Relaxed structures: Fm-3m Li2S(111) on I41/amd ZrSiO4(100)

6 cells of Li2S(111) on 2 of ZrSiO4(100), with [1-21] along [010]; the film is strained by −0.2% and −4.7% in the plane and +1.1% along its normal. The learned potential PET-MAD placed the film on the substrate, for up to three pairs of terminations. DFT then relaxed up to 6 Å on each side of the interface, with the rest of the substrate held and the rest of the film rigid, and the same atoms of each slab alone.

The interface (72 Li, 96 O, 36 S, 24 Si and 24 Zr atoms), relaxed in r2SCAN+rVV10:
252
Lattice="0 6.6055 0 -11.9793 0 0 0 0 51.84" pbc="T T F"
O -7.23 3.301 6.604
O -1.24 3.301 6.604
O -6.248 6.604 6.603
O -0.259 6.604 6.603
O -8.592 1.187 7.648
O -2.603 1.187 7.648
O -10.872 2.111 7.647
O -4.883 2.111 7.647
O -10.873 4.492 7.646
O -4.884 4.492 7.646
O -8.594 5.413 7.646
O -2.605 5.413 7.646
Si -6.021 3.301 7.662
Si -0.032 3.301 7.662
Si -7.455 6.603 7.662
Si -1.465 6.603 7.662
Zr -8.914 3.301 7.824
Zr -2.924 3.301 7.824
Zr -10.554 6.603 7.822
Zr -4.564 6.603 7.822
O -6.999 3.302 9.01
O -1.009 3.302 9.01
O -6.476 6.604 9.01
O -0.487 6.604 9.01
O -9.387 3.302 9.86
O -3.398 3.302 9.86
O -10.081 6.604 9.86
O -4.091 6.604 9.86
Zr -6.009 0 11.073
Zr -0.019 0 11.073
O -7.924 1.22 11.08
O -1.935 1.22 11.08
O -11.543 2.082 11.081
O -5.554 2.082 11.081
Si -10.474 3.302 11.077
Zr -7.467 3.303 11.073
Si -4.484 3.302 11.077
Zr -1.478 3.303 11.073
O -11.543 4.522 11.081
O -5.553 4.522 11.081
O -7.923 5.385 11.082
O -1.933 5.385 11.082
Si -8.993 6.604 11.076
Si -3.003 6.604 11.076
O -10.058 0 12.295
O -4.068 0 12.295
O -9.409 3.303 12.295
O -3.419 3.303 12.295
O -6.414 0 13.162
O -0.424 0 13.162
O -7.063 3.303 13.162
O -1.073 3.303 13.162
Zr -10.482 0 14.38
Si -7.487 0 14.38
Zr -4.492 0 14.38
Si -1.497 0 14.38
O -8.56 1.218 14.38
O -2.571 1.218 14.38
O -10.906 2.085 14.38
O -4.917 2.085 14.38
Zr -8.985 3.303 14.38
Si -5.99 3.303 14.38
Zr -2.995 3.303 14.38
Si 0 3.303 14.38
O -10.906 4.521 14.38
O -4.917 4.521 14.38
O -8.56 5.387 14.38
O -2.571 5.387 14.38
O -6.414 0 15.598
O -0.424 0 15.598
O -7.063 3.303 15.598
O -1.073 3.303 15.598
O -10.058 0 16.465
O -4.068 0 16.465
O -9.409 3.303 16.465
O -3.419 3.303 16.465
Si -8.985 0 17.683
Zr -5.99 0 17.683
Si -2.995 0 17.683
Zr 0 0 17.683
O -7.911 1.218 17.683
O -1.922 1.218 17.683
O -11.555 2.085 17.683
O -5.565 2.085 17.683
Si -10.482 3.303 17.683
Zr -7.487 3.303 17.683
Si -4.492 3.303 17.683
Zr -1.497 3.303 17.683
O -11.555 4.521 17.683
O -5.565 4.521 17.683
O -7.911 5.387 17.683
O -1.922 5.387 17.683
O -10.058 0 18.901
O -4.068 0 18.901
O -9.409 3.303 18.901
O -3.419 3.303 18.901
O -6.414 0 19.767
O -0.424 0 19.767
O -7.063 3.303 19.767
O -1.073 3.303 19.767
Zr -10.468 0 20.958
Zr -4.492 0.003 21.004
Si -1.504 0.004 20.972
O -8.546 1.219 20.979
O -2.567 1.223 20.979
O -10.919 2.082 20.977
O -4.923 2.085 20.988
Zr -9 3.302 20.957
Si -5.984 3.306 20.972
Zr -2.993 3.305 21.005
Si -0.018 3.302 21.007
O -10.923 4.524 20.978
O -4.921 4.526 20.985
O -8.547 5.383 20.978
O -2.566 5.389 20.99
Si -7.471 6.604 21.005
O -0.42 0.015 22.191
O -7.071 3.309 22.189
O -1.087 3.292 22.237
O -6.401 6.592 22.234
O -9.437 3.282 23.007
O -10.036 6.578 23.01
O -4.03 0.046 23.071
O -3.459 3.329 23.071
O -7.934 1.168 24.23
Zr -7.537 3.254 24.184
O -11.532 4.478 24.246
Zr -11.936 6.566 24.188
Si -3.007 0.02 24.339
O -11.565 2.054 24.35
O -5.597 2.108 24.349
Si -10.457 3.248 24.29
Si -4.489 3.322 24.333
O -1.893 5.418 24.326
Si -9.014 6.549 24.294
Zr -5.99 0.006 24.39
O -1.874 1.202 24.445
Zr -1.506 3.319 24.406
O -5.625 4.502 24.405
O -7.91 5.351 24.358
O -9.298 3.174 25.409
O -10.17 6.495 25.417
O -3.384 3.284 25.507
O -4.123 6.558 25.504
Li -4.328 1.693 26.789
Li -3.269 4.989 26.778
Li -9.142 1.905 26.909
Li -10.412 5.224 26.915
S -6.761 0.621 27.108
S -0.779 3.928 27.083
Li -0.808 1.634 27.42
Li -6.828 4.938 27.43
S -2.721 0.598 28.213
S -4.896 3.899 28.189
S -10.844 0.67 28.262
S -8.752 3.971 28.277
Li -6.804 2.644 28.739
Li -0.806 5.952 28.74
Li -4.79 6.218 28.794
Li -2.868 2.888 28.855
Li -10.794 2.954 28.871
Li -8.828 6.242 28.908
Li -4.867 3.933 30.549
Li -10.851 0.64 30.598
Li -2.78 0.616 30.56
Li -8.771 3.936 30.606
Li -6.808 0.614 30.897
Li -0.837 3.916 30.895
S -10.824 2.865 31.447
S -2.819 2.854 31.428
S -4.827 6.157 31.426
S -6.816 2.823 31.455
S -0.825 6.125 31.456
S -8.802 6.167 31.451
Li -8.815 1.765 32.301
Li -4.822 1.765 32.301
Li -0.829 1.765 32.301
Li -10.812 5.068 32.301
Li -6.818 5.068 32.301
Li -2.825 5.068 32.301
Li -10.812 2.831 33.922
Li -6.819 2.831 33.922
Li -2.825 2.831 33.922
Li -8.815 6.133 33.922
Li -4.822 6.133 33.922
Li -0.829 6.133 33.922
S -8.815 1.747 34.764
S -4.822 1.747 34.764
S -0.829 1.747 34.764
S -10.812 5.05 34.764
S -6.819 5.05 34.764
S -2.825 5.05 34.764
Li -10.812 0.664 35.605
Li -6.818 0.664 35.605
Li -2.825 0.664 35.605
Li -8.815 3.967 35.605
Li -4.822 3.967 35.605
Li -0.829 3.967 35.605
Li -8.815 1.73 37.227
Li -4.822 1.73 37.227
Li -0.829 1.73 37.227
Li -10.812 5.032 37.227
Li -6.819 5.032 37.227
Li -2.825 5.032 37.227
S -10.812 0.646 38.069
S -6.819 0.646 38.069
S -2.825 0.646 38.069
S -8.815 3.949 38.069
S -4.822 3.949 38.069
S -0.829 3.949 38.069
Li -10.812 2.866 38.91
Li -6.818 2.866 38.91
Li -2.825 2.866 38.91
Li -8.815 6.169 38.91
Li -4.822 6.169 38.91
Li -0.829 6.169 38.91
Li -10.812 0.629 40.532
Li -6.819 0.629 40.532
Li -2.825 0.629 40.532
Li -8.815 3.931 40.532
Li -4.822 3.931 40.532
Li -0.829 3.931 40.532
S -10.813 2.851 41.356
S -6.82 2.851 41.356
S -2.827 2.851 41.356
S -8.817 6.154 41.356
S -4.824 6.154 41.356
S -0.831 6.154 41.356
Li -8.817 1.769 42.206
Li -4.824 1.769 42.206
Li -0.831 1.769 42.206
Li -10.813 5.072 42.206
Li -6.82 5.072 42.206
Li -2.827 5.072 42.206
Li -10.806 2.844 43.805
Li -6.813 2.844 43.805
Li -2.82 2.844 43.805
Li -8.81 6.147 43.805
Li -4.817 6.147 43.805
Li -0.824 6.147 43.805
S -8.813 1.752 44.683
S -4.82 1.752 44.683
S -0.827 1.752 44.683
S -10.81 5.054 44.683
S -6.817 5.054 44.683
S -2.824 5.054 44.683
Li -10.81 0.667 45.394
Li -6.817 0.667 45.394
Li -2.824 0.667 45.394
Li -8.814 3.97 45.394
Li -4.821 3.97 45.394
Li -0.827 3.97 45.394

The strained slab of Fm-3m Li2S(111) alone (72 Li and 36 S atoms), relaxed in r2SCAN+rVV10:
108
Lattice="0 6.6055 0 -11.9793 0 0 0 0 32" pbc="T T F"
Li -8.906 1.828 7.027
Li -4.913 1.828 7.027
Li -0.918 1.827 7.026
Li -10.899 5.13 7.031
Li -6.907 5.13 7.028
Li -2.914 5.129 7.029
S -10.899 0.744 7.735
S -6.908 0.744 7.734
S -2.913 0.743 7.735
S -8.902 4.047 7.736
S -4.91 4.046 7.735
S -0.916 4.046 7.735
Li -10.899 2.955 8.608
Li -6.906 2.955 8.608
Li -2.913 2.954 8.609
Li -8.898 6.259 8.609
Li -4.908 6.258 8.606
Li -0.916 6.259 8.608
Li -10.9 0.723 10.206
Li -6.906 0.725 10.206
Li -2.914 0.725 10.206
Li -8.903 4.027 10.207
Li -4.912 4.028 10.207
Li -0.918 4.027 10.205
S -10.899 2.948 11.056
S -6.906 2.948 11.057
S -2.912 2.948 11.056
S -8.902 6.251 11.057
S -4.909 6.251 11.056
S -0.916 6.25 11.057
Li -8.902 1.87 11.881
Li -4.909 1.87 11.881
Li -0.915 1.87 11.881
Li -10.898 5.173 11.881
Li -6.905 5.173 11.881
Li -2.912 5.173 11.881
Li -10.898 2.935 13.502
Li -6.905 2.935 13.502
Li -2.912 2.935 13.502
Li -8.902 6.238 13.502
Li -4.909 6.238 13.502
Li -0.915 6.238 13.502
S -8.902 1.852 14.344
S -4.909 1.852 14.344
S -0.915 1.852 14.344
S -10.898 5.155 14.344
S -6.905 5.155 14.344
S -2.912 5.155 14.344
Li -10.898 0.769 15.185
Li -6.905 0.769 15.185
Li -2.912 0.769 15.185
Li -8.902 4.072 15.185
Li -4.909 4.072 15.185
Li -0.915 4.072 15.185
Li -8.902 1.834 16.807
Li -4.909 1.834 16.807
Li -0.915 1.834 16.807
Li -10.898 5.137 16.807
Li -6.905 5.137 16.807
Li -2.912 5.137 16.807
S -10.898 0.751 17.649
S -6.905 0.751 17.649
S -2.912 0.751 17.649
S -8.902 4.054 17.649
S -4.909 4.054 17.649
S -0.915 4.054 17.649
Li -10.898 2.971 18.49
Li -6.905 2.971 18.49
Li -2.912 2.971 18.49
Li -8.902 6.274 18.49
Li -4.909 6.274 18.49
Li -0.915 6.274 18.49
Li -10.898 0.733 20.112
Li -6.905 0.733 20.112
Li -2.912 0.733 20.112
Li -8.902 4.036 20.112
Li -4.909 4.036 20.112
Li -0.915 4.036 20.112
S -10.9 2.956 20.936
S -6.907 2.956 20.936
S -2.914 2.956 20.936
S -8.904 6.259 20.936
S -4.91 6.259 20.936
S -0.917 6.259 20.936
Li -8.903 1.874 21.786
Li -4.91 1.874 21.786
Li -0.917 1.874 21.786
Li -10.9 5.176 21.786
Li -6.907 5.176 21.786
Li -2.914 5.176 21.786
Li -10.893 2.949 23.385
Li -6.9 2.949 23.385
Li -2.907 2.949 23.385
Li -8.896 6.251 23.385
Li -4.903 6.251 23.385
Li -0.91 6.251 23.385
S -8.9 1.856 24.263
S -4.907 1.856 24.263
S -0.914 1.856 24.263
S -10.897 5.159 24.263
S -6.904 5.159 24.263
S -2.91 5.159 24.263
Li -10.897 0.772 24.974
Li -6.904 0.772 24.974
Li -2.911 0.772 24.974
Li -8.9 4.074 24.974
Li -4.907 4.074 24.974
Li -0.914 4.074 24.974
